Relaxed structures: R-3c Al2O3(01-12) on I-42d CuBS2(101)

2 cells of Al2O3(01-12) on 2 of CuBS2(101), with [2-1-10] along [010]; the film is strained by +4.7% and +0.6% in the plane and −1.6% along its normal. The learned potential PET-MAD placed the film on the substrate, for up to three pairs of terminations. DFT then relaxed up to 6 Å on each side of the interface, with the rest of the substrate held and the rest of the film rigid, and the same atoms of each slab alone.

The interface (40 Al, 20 B, 20 Cu, 60 O and 40 S atoms), relaxed in r2SCAN+rVV10:
180
Lattice="4.9743 0 0 0 10.2938 0 0 0 51.2" pbc="T T F"
S 4.327 5.088 6.604
S 1.839 10.235 6.604
Cu 2.574 3.954 6.755
Cu 0.087 9.101 6.755
Cu 0.241 1.209 7.576
Cu 2.728 6.356 7.576
S 1.191 3.138 8.125
S 3.678 8.284 8.125
B 4.929 4.648 8.371
B 2.442 9.795 8.371
S 3.47 1.075 8.942
S 0.982 6.222 8.942
B 2.497 2.661 9.503
B 0.01 7.808 9.503
S 3.721 4.126 9.813
S 1.234 9.273 9.813
Cu 4.962 0.695 10.585
Cu 2.475 5.842 10.585
S 1.515 2.265 11.129
S 4.002 7.412 11.129
Cu 0 3.853 11.672
Cu 2.487 9 11.672
S 3.731 0.42 12.447
S 1.244 5.567 12.447
B 2.487 1.881 12.761
B 0 7.027 12.761
S 3.468 3.468 13.306
S 0.981 8.615 13.306
B 2.487 5.055 13.85
B 0 10.202 13.85
S 1.244 1.368 14.164
S 3.731 6.515 14.164
Cu 0 3.083 14.939
Cu 2.487 8.229 14.939
S 1.507 4.67 15.483
S 3.994 9.817 15.483
Cu 2.487 1.11 16.027
Cu 0 6.257 16.027
S 3.731 2.824 16.802
S 1.244 7.971 16.802
B 2.487 4.284 17.116
B 0 9.431 17.116
S 0.981 0.725 17.66
S 3.468 5.872 17.66
B 0 2.312 18.205
B 2.487 7.459 18.205
S 1.244 3.772 18.519
S 3.731 8.919 18.519
Cu 2.487 0.339 19.294
Cu 0 5.486 19.294
S 3.994 1.927 19.838
S 1.507 7.073 19.838
Cu 2.487 3.514 20.382
Cu 0 8.661 20.382
S 1.244 0.081 21.157
S 3.731 5.228 21.157
B 0 1.541 21.471
B 2.487 6.688 21.471
S 0.981 3.128 22.015
S 3.468 8.275 22.015
B 2.475 9.854 22.539
B 4.969 4.736 22.57
S 3.695 1.044 22.841
S 1.259 6.16 22.915
Cu 2.443 2.741 23.741
Cu 4.959 7.854 23.676
S 1.515 9.434 24.145
S 3.966 4.419 24.192
Cu 4.94 0.628 24.625
Cu 2.386 5.961 24.919
S 0.98 2.415 25.415
S 3.778 7.645 25.569
B 2.54 9.123 25.75
B 4.904 4.037 25.87
B 2.632 2.034 26.011
S 3.453 0.421 26.294
S 0.928 5.518 26.643
S 3.38 3.442 26.887
B 4.971 7.312 27.122
S 1.417 8.704 27.212
O 4.511 7.214 28.432
O 0.061 2.001 28.971
O 4.137 4.656 29.038
O 3.982 9.775 29.025
Al 3.125 8.168 29.199
Al 0.594 0.286 29.309
Al 3.488 2.894 29.263
Al 0.755 5.376 29.25
O 2.123 6.629 29.739
O 1.823 4.013 29.849
O 2.339 1.462 29.856
O 1.649 9.161 29.972
Al 3.267 0.069 30.619
Al 0.86 2.556 30.568
Al 3.28 5.163 30.562
Al 0.739 7.747 30.723
O 4.08 3.287 31.038
O 0.042 5.971 30.958
O 3.974 8.348 30.981
O 0.038 0.704 31.063
O 1.576 2.486 32.3
O 2.534 5.085 32.272
O 1.561 7.629 32.33
O 2.543 10.205 32.312
Al 0.81 0.655 32.693
Al 3.301 3.213 32.669
Al 0.809 5.795 32.675
Al 3.29 8.368 32.68
O 4.27 1.796 33.389
O 4.816 4.377 33.36
O 4.267 6.939 33.369
O 4.814 9.502 33.361
Al 3.292 0.366 34.041
Al 0.817 2.94 34.041
Al 3.292 5.513 34.041
Al 0.817 8.087 34.041
O 1.56 1.106 34.4
O 2.548 3.679 34.4
O 1.56 6.253 34.4
O 2.548 8.825 34.4
O 4.049 0.27 35.731
O 0.06 2.845 35.732
O 4.049 5.417 35.731
O 0.06 7.992 35.732
Al 0.804 1.011 36.091
Al 3.304 3.585 36.092
Al 0.804 6.158 36.091
Al 3.304 8.732 36.092
O 2.331 2.153 36.776
O 1.779 4.726 36.775
O 2.331 7.3 36.776
O 1.779 9.873 36.775
Al 3.304 0.721 37.459
Al 0.805 3.295 37.458
Al 3.304 5.868 37.459
Al 0.805 8.441 37.458
O 0.061 1.46 37.818
O 4.047 4.034 37.818
O 0.061 6.607 37.818
O 4.047 9.181 37.818
O 1.561 3.198 39.149
O 1.561 8.345 39.149
O 2.547 0.626 39.15
O 2.547 5.773 39.15
Al 0.817 1.366 39.51
Al 3.291 3.939 39.509
Al 0.817 6.513 39.51
Al 3.291 9.086 39.509
O 4.266 2.507 40.193
O 4.818 5.081 40.194
O 4.266 7.654 40.193
O 4.818 10.228 40.194
Al 3.296 1.078 40.872
Al 0.813 3.651 40.872
Al 3.296 6.225 40.872
Al 0.813 8.798 40.872
O 1.573 1.814 41.269
O 2.537 4.387 41.269
O 1.573 6.961 41.269
O 2.537 9.534 41.269
O 4.06 1.024 42.514
O 0.048 3.596 42.516
O 4.06 6.171 42.514
O 0.048 8.743 42.516
Al 0.834 1.723 42.989
Al 3.274 4.297 42.989
Al 0.834 6.87 42.989
Al 3.274 9.444 42.989
O 1.785 0.285 43.752
O 2.324 2.86 43.753
O 1.785 5.432 43.752
O 2.324 8.007 43.753
Al 3.466 1.422 44.211
Al 0.643 3.994 44.21
Al 3.466 6.569 44.211
Al 0.643 9.141 44.21
O 0.006 2.308 44.615
O 4.103 4.882 44.615
O 0.006 7.455 44.615
O 4.103 10.029 44.615

The strained slab of R-3c Al2O3(01-12) alone (40 Al and 60 O atoms), relaxed in r2SCAN+rVV10:
100
Lattice="4.9743 0 0 0 10.2938 0 0 0 28.8" pbc="T T F"
O 4.967 1.997 6.571
O 4.093 4.571 6.571
O 4.967 7.144 6.571
O 4.094 9.717 6.571
Al 0.633 0.31 6.973
Al 3.454 2.883 6.973
Al 0.632 5.457 6.973
Al 3.454 8.03 6.973
O 2.313 1.445 7.435
O 1.773 4.018 7.434
O 2.313 6.591 7.434
O 1.773 9.164 7.435
Al 3.264 0.004 8.191
Al 0.822 2.577 8.191
Al 3.264 5.151 8.191
Al 0.822 7.724 8.191
O 0.037 0.704 8.669
O 4.049 3.277 8.669
O 0.037 5.85 8.669
O 4.049 8.424 8.669
O 1.56 2.488 9.905
O 2.526 5.062 9.905
O 1.56 7.635 9.905
O 2.526 10.209 9.905
Al 0.801 0.649 10.313
Al 3.284 3.222 10.313
Al 0.801 5.795 10.313
Al 3.285 8.369 10.313
O 4.256 1.796 11.001
O 4.804 4.369 11.001
O 4.256 6.943 11.001
O 4.804 9.516 11.001
Al 3.281 0.369 11.658
Al 0.805 2.942 11.659
Al 3.281 5.516 11.658
Al 0.805 8.089 11.659
O 1.549 1.108 12.018
O 2.536 3.681 12.018
O 1.549 6.255 12.018
O 2.536 8.828 12.018
O 4.037 0.273 13.349
O 0.048 2.847 13.35
O 4.037 5.419 13.349
O 0.048 7.994 13.35
Al 0.793 1.014 13.709
Al 3.292 3.587 13.709
Al 0.793 6.16 13.709
Al 3.292 8.734 13.709
O 2.319 2.155 14.394
O 1.767 4.729 14.392
O 2.319 7.302 14.394
O 1.767 9.876 14.392
Al 3.292 0.724 15.077
Al 0.793 3.297 15.076
Al 3.292 5.87 15.077
Al 0.793 8.444 15.076
O 0.049 1.462 15.435
O 4.036 4.036 15.436
O 0.049 6.609 15.435
O 4.036 9.183 15.436
O 2.535 0.628 16.768
O 1.55 3.201 16.767
O 2.535 5.775 16.768
O 1.55 8.348 16.767
Al 0.805 1.368 17.127
Al 3.28 3.942 17.127
Al 0.805 6.515 17.127
Al 3.28 9.089 17.127
O 4.255 2.51 17.81
O 4.806 5.083 17.812
O 4.255 7.657 17.81
O 4.806 10.23 17.812
Al 3.284 1.081 18.489
Al 0.801 3.654 18.49
Al 3.284 6.228 18.489
Al 0.801 8.8 18.49
O 1.561 1.816 18.886
O 2.526 4.39 18.886
O 1.561 6.963 18.886
O 2.526 9.537 18.886
O 4.049 1.026 20.132
O 0.036 3.599 20.133
O 4.049 6.173 20.132
O 0.036 8.745 20.133
Al 0.823 1.725 20.606
Al 3.262 4.3 20.607
Al 0.823 6.872 20.606
Al 3.262 9.446 20.607
O 1.773 0.288 21.37
O 2.312 2.862 21.37
O 1.773 5.435 21.37
O 2.312 8.009 21.37
Al 3.454 1.424 21.828
Al 0.631 3.997 21.828
Al 3.454 6.571 21.828
Al 0.631 9.143 21.828
O 4.969 2.311 22.232
O 4.092 4.885 22.232
O 4.969 7.458 22.232
O 4.092 10.032 22.232

The interface (40 Al, 20 B, 20 Cu, 60 O and 40 S atoms), relaxed in r2SCAN+rVV10:
180
Lattice="4.9743 0 0 0 10.2938 0 0 0 51.84" pbc="T T F"
S 1.211 3.147 6.775
S 3.699 8.294 6.775
S 3.466 1.064 7.405
S 0.979 6.211 7.405
B 0.268 4.503 7.592
B 2.755 9.65 7.592
B 2.464 2.561 8.08
B 4.951 7.708 8.08
S 3.653 4.152 8.422
S 1.166 9.299 8.422
Cu 4.912 0.728 9.15
Cu 2.424 5.875 9.15
S 1.515 2.241 9.738
S 4.003 7.388 9.738
Cu 0.007 3.855 10.232
Cu 2.494 9.002 10.232
S 3.728 0.425 11.045
S 1.241 5.572 11.045
B 2.484 1.873 11.364
B 4.971 7.02 11.364
S 3.468 3.468 11.899
S 0.981 8.615 11.899
B 2.487 5.055 12.444
B 0 10.202 12.444
S 1.244 1.368 12.758
S 3.731 6.515 12.758
Cu 0 3.083 13.533
Cu 2.487 8.229 13.533
S 1.507 4.67 14.077
S 3.994 9.817 14.077
Cu 2.487 1.11 14.621
Cu 0 6.257 14.621
S 3.731 2.824 15.396
S 1.244 7.971 15.396
B 2.487 4.284 15.71
B 0 9.431 15.71
S 0.981 0.725 16.254
S 3.468 5.872 16.254
B 0 2.312 16.799
B 2.487 7.459 16.799
S 1.244 3.772 17.113
S 3.731 8.919 17.113
Cu 2.487 0.339 17.887
Cu 0 5.486 17.887
S 3.994 1.927 18.432
S 1.507 7.073 18.432
Cu 2.487 3.514 18.976
Cu 0 8.661 18.976
S 1.244 0.081 19.751
S 3.731 5.228 19.751
B 0 1.541 20.065
B 2.487 6.688 20.065
S 0.981 3.128 20.609
S 3.468 8.275 20.609
B 0 4.716 21.154
B 2.487 9.863 21.154
S 3.731 1.029 21.468
S 1.244 6.176 21.468
Cu 2.487 2.743 22.242
Cu 0 7.89 22.242
S 3.99 4.321 22.813
S 1.498 9.489 22.775
Cu 4.926 0.75 23.36
Cu 2.461 5.884 23.358
S 3.74 7.63 24.022
S 1.206 2.46 24.107
B 2.495 9.068 24.383
B 4.967 3.915 24.46
S 3.423 0.37 25
S 0.979 5.492 25.007
B 4.96 7.131 25.431
B 2.379 1.966 25.549
S 1.321 8.53 25.787
S 3.656 3.415 25.883
Cu 2.72 5.393 26.386
Cu 0.062 10.262 26.407
S 4.213 6.887 27.097
S 1.496 1.505 27.225
Cu 3.009 8.714 27.521
Cu 4.467 2.246 27.558
O 2.809 9.707 29.305
O 3.68 2.05 29.361
O 2.733 4.598 29.43
Al 2.073 1.167 29.594
O 3.541 7.16 29.576
Al 4.299 3.781 29.806
Al 2.026 6.269 29.839
Al 4.357 8.823 29.798
O 0.466 0.026 30.216
O 0.975 2.606 30.299
O 0.421 5.197 30.307
O 0.953 7.767 30.273
Al 4.477 1.454 31.006
Al 1.964 9.209 31.004
Al 1.938 4.003 31.055
Al 4.388 6.59 31.091
O 2.706 0.745 31.395
O 3.678 3.308 31.485
O 2.673 5.868 31.543
O 3.688 8.532 31.518
O 0.219 1.534 32.73
O 1.2 9.278 32.727
O 1.175 4.108 32.754
O 0.205 6.697 32.756
Al 1.951 0.805 33.099
Al 4.433 3.374 33.142
Al 4.445 8.556 33.149
Al 1.929 5.958 33.167
O 2.914 2.233 33.813
O 3.464 4.803 33.84
O 2.909 7.385 33.838
O 3.46 9.969 33.827
Al 4.437 1.092 34.49
Al 1.938 3.665 34.49
Al 4.437 6.239 34.49
Al 1.938 8.812 34.49
O 1.194 0.353 34.849
O 0.206 2.926 34.849
O 1.194 5.5 34.849
O 0.206 8.073 34.849
O 3.68 1.187 36.182
O 2.694 3.761 36.181
O 3.68 6.334 36.182
O 2.694 8.908 36.181
Al 1.95 0.447 36.541
Al 4.424 3.021 36.54
Al 1.95 5.594 36.541
Al 4.424 8.167 36.54
O 0.976 1.879 37.225
O 0.425 4.452 37.224
O 0.976 7.026 37.225
O 0.425 9.599 37.224
Al 4.425 0.737 37.908
Al 1.95 3.311 37.908
Al 4.425 5.884 37.908
Al 1.95 8.457 37.908
O 3.681 2.572 38.267
O 2.693 5.145 38.267
O 3.681 7.719 38.267
O 2.693 10.292 38.267
O 0.207 0.833 39.599
O 1.193 3.406 39.599
O 0.207 5.98 39.599
O 1.193 8.553 39.599
Al 1.937 0.092 39.958
Al 4.437 2.666 39.959
Al 1.937 5.239 39.958
Al 4.437 7.813 39.959
O 2.912 1.524 40.642
O 3.464 4.098 40.643
O 2.912 6.671 40.642
O 3.464 9.245 40.643
Al 4.433 0.38 41.321
Al 1.942 2.953 41.321
Al 4.433 5.527 41.321
Al 1.942 8.1 41.321
O 0.219 2.218 41.718
O 1.183 4.791 41.718
O 0.219 7.365 41.718
O 1.183 9.938 41.718
O 3.668 0.435 42.965
O 2.706 3.008 42.964
O 3.668 5.582 42.965
O 2.706 8.155 42.964
Al 4.455 2.309 43.438
Al 1.92 4.881 43.439
Al 4.455 7.456 43.438
Al 1.92 10.028 43.439
O 0.97 1.172 44.202
O 0.431 3.746 44.202
O 0.97 6.319 44.202
O 0.431 8.893 44.202
Al 4.263 0.037 44.659
Al 2.111 2.61 44.66
Al 4.263 5.184 44.659
Al 2.111 7.757 44.66
O 3.626 1.723 45.064
O 2.749 4.296 45.064
O 3.626 6.87 45.064
O 2.749 9.443 45.064
